Relaxed surfaces of Mo2N (Cmcm)

Miller indices refer to the conventional cell with roughly a = 2.9 Å, b = 4.9 Å, c = 10.2 Å. A slab's termination, or an adsorbate's site, needn't be the most stable one. Unless it was free, the lattice is the bulk crystal's, which may come from another functional.

A (001) slab (8 Mo and 4 N atoms), relaxed in RPBE:
12
Lattice="2.8639 0 0 -0.1336 5.0352 0 0 0 24.7985" pbc="T T F"
N 1.433 0.645 7.638
Mo 0.015 1.628 8.591
Mo 1.332 4.115 8.761
Mo 1.366 0.921 10.977
Mo 2.726 3.467 11.003
N 2.784 1.779 12.408
N 1.285 4.297 12.39
Mo 1.361 0.95 13.796
Mo 2.732 3.438 13.821
Mo -0.033 1.597 16.038
Mo 1.38 4.145 16.208
N -0.065 3.163 17.16

A (001) slab with H added as an adsorbate (1 H, 32 Mo and 16 N atoms), relaxed in RPBE with the first 28 atoms held:
49
Lattice="5.5941 5.0352 0 -5.8614 5.0352 0 0 0 24.7985" pbc="T T F"
N -4.428 5.68 6.388
N -1.564 5.68 6.388
N 1.3 5.68 6.388
N 4.164 5.68 6.388
Mo 0.015 1.628 7.341
Mo -2.983 6.663 7.341
Mo -0.119 6.663 7.341
Mo 2.745 6.663 7.341
Mo -4.396 4.115 7.511
Mo -1.532 4.115 7.511
Mo 1.332 4.115 7.511
Mo 4.196 4.115 7.511
Mo -4.495 5.956 9.727
Mo -1.631 5.956 9.727
Mo 1.233 5.956 9.727
Mo 4.097 5.956 9.727
Mo -3.002 3.467 9.753
Mo -0.138 3.467 9.753
Mo 2.726 3.467 9.753
Mo -0.272 8.503 9.753
N -4.442 4.297 11.14
N -1.578 4.297 11.14
N 1.285 4.297 11.14
N 4.149 4.297 11.14
N -0.08 1.779 11.158
N -3.077 6.814 11.158
N -0.213 6.814 11.158
N 2.651 6.814 11.158
Mo -4.501 5.989 12.548
Mo -1.635 5.984 12.538
Mo 1.223 5.98 12.54
Mo -2.999 3.437 12.58
Mo -0.132 3.44 12.564
Mo 2.735 3.437 12.583
Mo 4.088 5.98 12.552
Mo -0.262 8.47 12.588
Mo -0.07 1.441 14.726
Mo -2.978 6.571 14.797
Mo -0.176 6.609 14.82
Mo 2.599 6.569 14.812
Mo -1.515 4.092 14.934
Mo -4.36 4.113 14.959
Mo 1.357 4.08 14.954
Mo 4.215 4.098 14.968
N -2.917 3.092 15.927
N 2.724 3.077 15.931
N -0.222 8.17 15.946
N -0.1 3.036 15.997
H -0.124 2.85 17.008

A (001) slab with H added as an adsorbate (1 H, 32 Mo and 16 N atoms), relaxed in RPBE with the first 28 atoms held:
49
Lattice="5.5941 5.0352 0 -5.8614 5.0352 0 0 0 24.7985" pbc="T T F"
N -4.428 5.68 6.388
N -1.564 5.68 6.388
N 1.3 5.68 6.388
N 4.164 5.68 6.388
Mo 0.015 1.628 7.341
Mo -2.983 6.663 7.341
Mo -0.119 6.663 7.341
Mo 2.745 6.663 7.341
Mo -4.396 4.115 7.511
Mo -1.532 4.115 7.511
Mo 1.332 4.115 7.511
Mo 4.196 4.115 7.511
Mo -4.495 5.956 9.727
Mo -1.631 5.956 9.727
Mo 1.233 5.956 9.727
Mo 4.097 5.956 9.727
Mo -3.002 3.467 9.753
Mo -0.138 3.467 9.753
Mo 2.726 3.467 9.753
Mo -0.272 8.503 9.753
N -4.442 4.297 11.14
N -1.578 4.297 11.14
N 1.285 4.297 11.14
N 4.149 4.297 11.14
N -0.08 1.779 11.158
N -3.077 6.814 11.158
N -0.213 6.814 11.158
N 2.651 6.814 11.158
Mo -1.636 5.982 12.54
Mo 1.227 5.979 12.54
Mo 4.09 5.986 12.536
Mo -3.001 3.438 12.568
Mo -0.134 3.44 12.572
Mo 2.738 3.439 12.576
Mo -4.497 5.984 12.555
Mo -0.265 8.476 12.566
Mo -0.079 1.622 14.786
Mo -2.975 6.679 14.806
Mo -0.152 6.674 14.786
Mo 2.714 6.662 14.792
Mo -1.465 4.159 14.949
Mo 4.243 4.132 14.974
Mo -4.324 4.202 14.957
Mo 1.377 4.19 14.971
N -2.915 3.187 15.905
N -0.04 3.196 15.916
N 2.769 3.222 15.94
H -4.45 5.898 15.858
N -0.187 8.238 15.916

A (001) slab with N added as an adsorbate (32 Mo and 17 N atoms), relaxed in RPBE with the first 28 atoms held:
49
Lattice="5.5941 5.0352 0 -5.8614 5.0352 0 0 0 24.7985" pbc="T T F"
N -4.428 5.68 6.388
N -1.564 5.68 6.388
N 1.3 5.68 6.388
N 4.164 5.68 6.388
Mo 0.015 1.628 7.341
Mo -2.983 6.663 7.341
Mo -0.119 6.663 7.341
Mo 2.745 6.663 7.341
Mo -4.396 4.115 7.511
Mo -1.532 4.115 7.511
Mo 1.332 4.115 7.511
Mo 4.196 4.115 7.511
Mo -4.495 5.956 9.727
Mo -1.631 5.956 9.727
Mo 1.233 5.956 9.727
Mo 4.097 5.956 9.727
Mo -3.002 3.467 9.753
Mo -0.138 3.467 9.753
Mo 2.726 3.467 9.753
Mo -0.272 8.503 9.753
N -4.442 4.297 11.14
N -1.578 4.297 11.14
N 1.285 4.297 11.14
N 4.149 4.297 11.14
N -0.08 1.779 11.158
N -3.077 6.814 11.158
N -0.213 6.814 11.158
N 2.651 6.814 11.158
Mo -1.65 5.973 12.53
Mo 1.228 5.99 12.535
Mo 4.108 5.977 12.535
Mo -2.979 3.436 12.556
Mo -0.121 3.442 12.575
Mo 2.728 3.444 12.573
Mo -4.501 5.978 12.568
Mo -0.268 8.47 12.562
Mo -0.223 6.642 14.745
Mo 2.684 6.629 14.734
Mo -0.046 1.69 14.892
Mo -1.57 4.175 14.924
Mo 4.239 4.177 14.908
Mo -3.038 6.742 14.857
Mo 1.333 4.177 14.957
Mo -4.389 4.186 15.113
N -2.949 3.094 15.914
N -0.148 3.361 15.941
N 2.802 3.379 15.929
N -4.463 5.905 15.947
N -0.253 8.137 15.918

A (001) slab with N added as an adsorbate (32 Mo and 17 N atoms), relaxed in RPBE with the first 28 atoms held:
49
Lattice="5.5941 5.0352 0 -5.8614 5.0352 0 0 0 24.7985" pbc="T T F"
N -4.428 5.68 6.388
N -1.564 5.68 6.388
N 1.3 5.68 6.388
N 4.164 5.68 6.388
Mo 0.015 1.628 7.341
Mo -2.983 6.663 7.341
Mo -0.119 6.663 7.341
Mo 2.745 6.663 7.341
Mo -4.396 4.115 7.511
Mo -1.532 4.115 7.511
Mo 1.332 4.115 7.511
Mo 4.196 4.115 7.511
Mo -4.495 5.956 9.727
Mo -1.631 5.956 9.727
Mo 1.233 5.956 9.727
Mo 4.097 5.956 9.727
Mo -3.002 3.467 9.753
Mo -0.138 3.467 9.753
Mo 2.726 3.467 9.753
Mo -0.272 8.503 9.753
N -4.442 4.297 11.14
N -1.578 4.297 11.14
N 1.285 4.297 11.14
N 4.149 4.297 11.14
N -0.08 1.779 11.158
N -3.077 6.814 11.158
N -0.213 6.814 11.158
N 2.651 6.814 11.158
Mo -1.651 5.98 12.508
Mo 1.244 5.98 12.516
Mo -2.99 3.447 12.569
Mo -0.132 3.435 12.564
Mo 2.733 3.447 12.563
Mo -4.521 5.973 12.573
Mo 4.105 5.97 12.571
Mo -0.259 8.451 12.612
Mo -3.037 6.571 14.673
Mo 2.647 6.587 14.714
Mo -0.208 6.569 14.788
Mo -1.594 4.107 14.922
Mo 1.374 4.113 14.893
Mo -0.089 1.698 14.971
Mo -4.451 4.104 15.101
Mo 4.217 4.106 15.087
N -3.019 3.113 15.904
N 2.779 3.088 15.863
N 0.007 0.181 16.025
N -0.118 3.379 15.955
N -0.269 7.812 16.076
